Relaxed structures from a DFT study of NH2N adsorbed on Mo(321)

They can include metastable forms and reference structures, such as a clean host or a free molecule. Learned potentials proposed many of the starting structures, and made any amorphous part.

A slab (H2Mo66N2), relaxed in rev-vdW-DF2 with the first 30 atoms held:
70
Lattice="9.9571 0 0 -1.9914 11.1768 0 0 0 25" pbc="T T F"
Mo 0 0 6
Mo 7.966 1.863 6
Mo 5.974 3.726 6
Mo 3.983 5.588 6
Mo 1.991 7.451 6
Mo 0 9.314 6
Mo 2.987 0.532 6.841
Mo 0.996 2.395 6.841
Mo 8.961 4.258 6.841
Mo 6.97 6.121 6.841
Mo 4.978 7.983 6.841
Mo 2.987 9.846 6.841
Mo 5.974 1.065 7.683
Mo 3.983 2.927 7.683
Mo 1.991 4.79 7.683
Mo 0 6.653 7.683
Mo 7.966 8.516 7.683
Mo 5.974 10.379 7.683
Mo 8.961 1.597 8.525
Mo 6.97 3.46 8.525
Mo 4.978 5.322 8.525
Mo 2.987 7.185 8.525
Mo 0.996 9.048 8.525
Mo -0.996 10.911 8.525
Mo 3.983 0.266 9.366
Mo 1.991 2.129 9.366
Mo 0 3.992 9.366
Mo 7.966 5.854 9.366
Mo 5.974 7.717 9.366
Mo 3.983 9.58 9.366
Mo 6.991 0.793 10.215
Mo 5 2.656 10.219
Mo 3.011 4.516 10.22
Mo 1.02 6.375 10.218
Mo -0.972 8.232 10.221
Mo 6.993 10.102 10.206
Mo 0.045 1.308 11.053
Mo 7.995 3.177 11.07
Mo 6.007 5.024 11.059
Mo 4.022 6.891 11.075
Mo 2.031 8.752 11.069
Mo 0.042 10.616 11.066
Mo 3.029 1.839 11.907
Mo 1.041 3.712 11.906
Mo -0.965 5.567 11.92
Mo 6.992 7.424 11.908
Mo 5.02 9.3 11.896
Mo 3.021 11.151 11.897
Mo 7.987 0.513 12.765
Mo 6.005 2.387 12.771
Mo 4.018 4.243 12.77
Mo 2.04 6.098 12.778
Mo 0.031 7.947 12.789
Mo 8.005 9.852 12.75
Mo 0.975 1.068 13.483
Mo 8.976 2.867 13.451
Mo 4.968 6.688 13.467
Mo 2.956 8.547 13.487
Mo 0.961 10.382 13.481
Mo 6.976 4.797 13.575
Mo 3.971 1.561 14.213
Mo 1.949 3.448 14.229
Mo 5.979 9.06 14.238
Mo 3.947 10.882 14.211
Mo -0.068 5.199 14.275
Mo 7.881 7.353 14.286
N 8.143 5.581 15.299
N 7.113 4.759 15.825
H 7.465 3.922 16.302
H 6.434 5.279 16.391

A slab (H2Mo66N2), relaxed in rev-vdW-DF2 with the first 30 atoms held:
70
Lattice="9.9571 0 0 -1.9914 11.1768 0 0 0 25" pbc="T T F"
Mo 0 0 6
Mo 7.966 1.863 6
Mo 5.974 3.726 6
Mo 3.983 5.588 6
Mo 1.991 7.451 6
Mo 0 9.314 6
Mo 2.987 0.532 6.841
Mo 0.996 2.395 6.841
Mo 8.961 4.258 6.841
Mo 6.97 6.121 6.841
Mo 4.978 7.983 6.841
Mo 2.987 9.846 6.841
Mo 5.974 1.065 7.683
Mo 3.983 2.927 7.683
Mo 1.991 4.79 7.683
Mo 0 6.653 7.683
Mo 7.966 8.516 7.683
Mo 5.974 10.379 7.683
Mo 8.961 1.597 8.525
Mo 6.97 3.46 8.525
Mo 4.978 5.322 8.525
Mo 2.987 7.185 8.525
Mo 0.996 9.048 8.525
Mo -0.996 10.911 8.525
Mo 3.983 0.266 9.366
Mo 1.991 2.129 9.366
Mo 0 3.992 9.366
Mo 7.966 5.854 9.366
Mo 5.974 7.717 9.366
Mo 3.983 9.58 9.366
Mo 6.991 0.793 10.215
Mo 5.001 2.656 10.218
Mo 3.006 4.514 10.22
Mo 1.017 6.374 10.224
Mo -0.971 8.234 10.216
Mo 6.991 10.106 10.207
Mo 6.006 5.022 11.05
Mo 0.042 1.31 11.06
Mo 7.999 3.173 11.075
Mo 4.024 6.888 11.074
Mo 2.035 8.751 11.067
Mo 0.039 10.615 11.067
Mo 3.031 1.839 11.906
Mo 1.048 3.706 11.902
Mo -0.97 5.572 11.932
Mo 6.984 7.424 11.882
Mo 5.014 9.301 11.898
Mo 3.023 11.152 11.899
Mo 7.994 0.51 12.766
Mo 6.007 2.39 12.778
Mo 4.029 4.243 12.781
Mo 2.038 6.095 12.784
Mo 0.039 7.953 12.784
Mo 8.004 9.822 12.751
Mo 0.973 1.073 13.479
Mo 8.964 2.869 13.47
Mo 4.974 6.676 13.468
Mo 2.953 8.546 13.487
Mo 0.966 10.382 13.481
Mo 6.936 4.791 13.566
Mo 3.974 1.562 14.216
Mo 1.969 3.44 14.232
Mo 5.94 9.085 14.222
Mo 3.95 10.882 14.222
Mo -0.037 5.205 14.251
Mo 7.927 7.283 14.259
N 8.083 5.431 15.264
N 7.641 6.347 16.27
H 6.709 6.114 16.629
H 8.323 6.449 17.03

A slab (H2Mo66N2), relaxed in rev-vdW-DF2 with the first 30 atoms held:
70
Lattice="9.9571 0 0 -1.9914 11.1768 0 0 0 25" pbc="T T F"
Mo 0 0 6
Mo 7.966 1.863 6
Mo 5.974 3.726 6
Mo 3.983 5.588 6
Mo 1.991 7.451 6
Mo 0 9.314 6
Mo 2.987 0.532 6.841
Mo 0.996 2.395 6.841
Mo 8.961 4.258 6.841
Mo 6.97 6.121 6.841
Mo 4.978 7.983 6.841
Mo 2.987 9.846 6.841
Mo 5.974 1.065 7.683
Mo 3.983 2.927 7.683
Mo 1.991 4.79 7.683
Mo 0 6.653 7.683
Mo 7.966 8.516 7.683
Mo 5.974 10.379 7.683
Mo 8.961 1.597 8.525
Mo 6.97 3.46 8.525
Mo 4.978 5.322 8.525
Mo 2.987 7.185 8.525
Mo 0.996 9.048 8.525
Mo -0.996 10.911 8.525
Mo 3.983 0.266 9.366
Mo 1.991 2.129 9.366
Mo 0 3.992 9.366
Mo 7.966 5.854 9.366
Mo 5.974 7.717 9.366
Mo 3.983 9.58 9.366
Mo 6.987 0.79 10.222
Mo 5.001 2.649 10.219
Mo 3.01 4.508 10.219
Mo 1.018 6.379 10.206
Mo -0.974 8.247 10.215
Mo 6.995 10.106 10.216
Mo 0.031 1.295 11.044
Mo 8.008 3.162 11.077
Mo 6.013 5.02 11.07
Mo 4.023 6.887 11.065
Mo 2.04 8.761 11.054
Mo 0.032 10.628 11.073
Mo 3.007 1.84 11.906
Mo 1.004 3.704 11.91
Mo -0.961 5.576 11.895
Mo 7.005 7.426 11.897
Mo 5.033 9.288 11.902
Mo 3.042 11.163 11.912
Mo 2.034 6.125 12.748
Mo 8.022 0.514 12.773
Mo 6.004 2.363 12.796
Mo 3.998 4.209 12.785
Mo 0.029 7.961 12.763
Mo 8.025 9.85 12.787
Mo 8.939 2.959 13.462
Mo 6.923 4.817 13.486
Mo 4.943 6.653 13.479
Mo 2.979 8.517 13.487
Mo 1.031 10.328 13.453
Mo 1.028 1.064 13.579
Mo -0.029 5.35 14.232
Mo 7.929 7.158 14.21
Mo 5.967 9.015 14.223
Mo 4.003 10.853 14.228
Mo 3.952 1.471 14.289
Mo 1.892 3.618 14.257
N 2.007 1.825 15.241
N 2.868 1.315 16.253
H 2.565 0.4 16.604
H 3.005 1.985 17.018

A slab (H2Mo66N2), relaxed in rev-vdW-DF2 with the first 30 atoms held:
70
Lattice="9.9571 0 0 -1.9914 11.1768 0 0 0 25" pbc="T T F"
Mo 0 0 6
Mo 7.966 1.863 6
Mo 5.974 3.726 6
Mo 3.983 5.588 6
Mo 1.991 7.451 6
Mo 0 9.314 6
Mo 2.987 0.532 6.841
Mo 0.996 2.395 6.841
Mo 8.961 4.258 6.841
Mo 6.97 6.121 6.841
Mo 4.978 7.983 6.841
Mo 2.987 9.846 6.841
Mo 5.974 1.065 7.683
Mo 3.983 2.927 7.683
Mo 1.991 4.79 7.683
Mo 0 6.653 7.683
Mo 7.966 8.516 7.683
Mo 5.974 10.379 7.683
Mo 8.961 1.597 8.525
Mo 6.97 3.46 8.525
Mo 4.978 5.322 8.525
Mo 2.987 7.185 8.525
Mo 0.996 9.048 8.525
Mo -0.996 10.911 8.525
Mo 3.983 0.266 9.366
Mo 1.991 2.129 9.366
Mo 0 3.992 9.366
Mo 7.966 5.854 9.366
Mo 5.974 7.717 9.366
Mo 3.983 9.58 9.366
Mo 6.994 0.792 10.219
Mo 5.004 2.654 10.223
Mo 3.011 4.502 10.213
Mo 1.009 6.381 10.2
Mo -0.976 8.246 10.198
Mo 6.991 10.116 10.212
Mo 4.028 6.88 11.042
Mo 0.04 1.305 11.07
Mo 8.015 3.172 11.083
Mo 6.025 5.031 11.079
Mo 2.031 8.769 11.063
Mo 0.04 10.611 11.074
Mo 3.022 1.802 11.924
Mo 1.031 3.7 11.92
Mo -0.955 5.584 11.928
Mo 6.984 7.457 11.875
Mo 5.002 9.299 11.9
Mo 3.02 11.167 11.912
Mo 2.075 6.087 12.728
Mo 0.026 7.98 12.71
Mo 7.968 9.85 12.749
Mo 7.976 0.545 12.78
Mo 6.009 2.395 12.778
Mo 4.012 4.212 12.783
Mo 3.028 8.531 13.432
Mo 0.965 1.06 13.485
Mo 8.965 2.952 13.495
Mo 6.976 4.836 13.499
Mo 4.939 6.645 13.479
Mo 0.955 10.325 13.633
Mo 3.965 1.504 14.224
Mo 1.954 3.473 14.234
Mo 0.117 5.456 14.237
Mo 5.947 9.026 14.242
Mo 3.966 10.905 14.232
Mo 7.791 7.283 14.259
N -0.208 7.487 14.804
N 0.45 8.679 15.348
H 1.282 8.384 15.882
H -0.204 9.149 15.994

A slab (H2Mo66N2), relaxed in rev-vdW-DF2 with the first 30 atoms held:
70
Lattice="9.9571 0 0 -1.9914 11.1768 0 0 0 25" pbc="T T F"
Mo 0 0 6
Mo 7.966 1.863 6
Mo 5.974 3.726 6
Mo 3.983 5.588 6
Mo 1.991 7.451 6
Mo 0 9.314 6
Mo 2.987 0.532 6.841
Mo 0.996 2.395 6.841
Mo 8.961 4.258 6.841
Mo 6.97 6.121 6.841
Mo 4.978 7.983 6.841
Mo 2.987 9.846 6.841
Mo 5.974 1.065 7.683
Mo 3.983 2.927 7.683
Mo 1.991 4.79 7.683
Mo 0 6.653 7.683
Mo 7.966 8.516 7.683
Mo 5.974 10.379 7.683
Mo 8.961 1.597 8.525
Mo 6.97 3.46 8.525
Mo 4.978 5.322 8.525
Mo 2.987 7.185 8.525
Mo 0.996 9.048 8.525
Mo -0.996 10.911 8.525
Mo 3.983 0.266 9.366
Mo 1.991 2.129 9.366
Mo 0 3.992 9.366
Mo 7.966 5.854 9.366
Mo 5.974 7.717 9.366
Mo 3.983 9.58 9.366
Mo 6.993 0.788 10.206
Mo 4.999 2.656 10.215
Mo 3.009 4.519 10.219
Mo 1.019 6.379 10.22
Mo -0.972 8.238 10.218
Mo 6.993 10.095 10.221
Mo 0.041 1.302 11.066
Mo 8.011 3.171 11.053
Mo 6.003 5.04 11.07
Mo 4.015 6.887 11.058
Mo 2.031 8.754 11.075
Mo 0.039 10.615 11.069
Mo 3.022 1.837 11.897
Mo 1.037 3.702 11.907
Mo -0.95 5.575 11.906
Mo 7.001 7.43 11.919
Mo 5 9.287 11.908
Mo 3.029 11.163 11.896
Mo 8.004 0.538 12.75
Mo 5.996 2.376 12.765
Mo 4.014 4.25 12.771
Mo 2.027 6.105 12.77
Mo 0.049 7.96 12.778
Mo 7.996 9.809 12.789
Mo 0.961 1.068 13.481
Mo 8.941 2.931 13.483
Mo 6.985 4.731 13.451
Mo 2.976 8.55 13.468
Mo 0.964 10.41 13.487
Mo 4.985 6.66 13.575
Mo 3.947 1.568 14.212
Mo 1.98 3.424 14.213
Mo -0.042 5.311 14.229
Mo 3.987 10.922 14.238
Mo 7.898 7.063 14.275
Mo 5.889 9.214 14.286
N 6.154 7.443 15.3
N 5.124 6.62 15.824
H 5.474 5.782 16.303
H 4.444 7.139 16.389
